Relaxed structures: Fm-3m Au(111) on R-3 BiI3(0001)

7 cells of Au(111) on 1 of BiI3(0001), with [3-1-2] along [1-210]; the film is strained by −1.7% and −1.7% in the plane and +2.4% along its normal. The learned potential PET-MAD placed the film on the substrate, for up to three pairs of terminations. DFT then relaxed up to 6 Å on each side of the interface, with the rest of the substrate held and the rest of the film rigid, and the same atoms of each slab alone.

The slab of R-3 BiI3(0001) alone (6 Bi and 18 I atoms), relaxed in r2SCAN+rVV10:
24
Lattice="7.5586 0 0 -3.7793 6.5459 0 0 0 30.72" pbc="T T F"
I 1.249 2.19 6.674
I -2.507 4.368 6.676
I 1.258 6.533 6.675
Bi 0.002 4.367 8.471
Bi -3.778 6.545 8.47
I -1.242 2.172 10.269
I 2.523 4.38 10.27
I -1.276 6.534 10.274
I 5.023 0.017 13.552
I 1.283 2.187 13.552
I 5.032 4.341 13.552
Bi 0 4.364 15.346
Bi 3.779 2.182 15.367
I -1.252 2.204 17.16
I 2.496 4.359 17.16
I -1.244 6.528 17.16
I 5.052 0.009 20.44
I 1.256 2.168 20.444
I 5.022 4.375 20.442
Bi -0.002 0.004 22.243
Bi 3.777 2.182 22.241
I 2.516 0.017 24.041
I 6.28 2.173 24.046
I 2.533 4.356 24.04
